Relaxed surfaces of InAl4N5 (P21)

Miller indices refer to the conventional cell with roughly a = 5.5 Å, b = 5.1 Å, c = 8.4 Å, beta = 109.1°. A slab's termination, or an adsorbate's site, needn't be the most stable one. Unless it was free, the lattice is the bulk crystal's, which may come from another functional.

A (001) slab (16 Al, 4 In and 20 N atoms), relaxed in r2SCAN+rVV10 with the first 16 atoms held:
40
Lattice="5.1259 0 0 0 5.5066 0 0 0 28.7391" pbc="T T F"
N 0.674 1.911 11.779
Al 2.551 1.86 11.944
Al 5.114 3.647 11.968
N 3.237 3.596 12.133
In 0.01 0.901 13.541
N 2.958 0.877 13.524
N 0.665 4.374 13.571
Al 2.554 4.517 13.611
Al 2.555 1.836 15.128
Al 0.008 3.649 15.187
N 3.213 3.632 15.168
N 0.675 1.9 15.312
N 3.238 0.838 16.557
Al 5.118 0.902 16.742
N 0.65 4.612 16.702
Al 2.571 4.596 16.683
N 3.265 0.854 7.285
N 0.703 4.64 7.299
Al 2.477 4.757 7.383
Al 5.038 0.734 7.459
N 3.243 3.591 8.579
N 0.66 1.86 8.741
Al 2.578 1.856 8.683
Al 0.004 3.648 8.698
Al 5.112 0.981 10.32
N 3.223 1.139 10.346
N 0.388 4.614 10.365
In 2.576 4.603 10.378
In 2.572 1.845 18.307
N 0.39 1.858 18.342
Al 5.114 3.729 18.263
N 3.224 3.881 18.298
N 0.677 4.65 19.76
Al 2.553 4.6 19.938
Al 5.12 0.877 19.956
N 3.246 0.821 20.091
Al 2.435 1.902 21.324
N 0.684 1.62 21.51
N 2.996 3.609 21.453
In 5.074 3.566 21.463
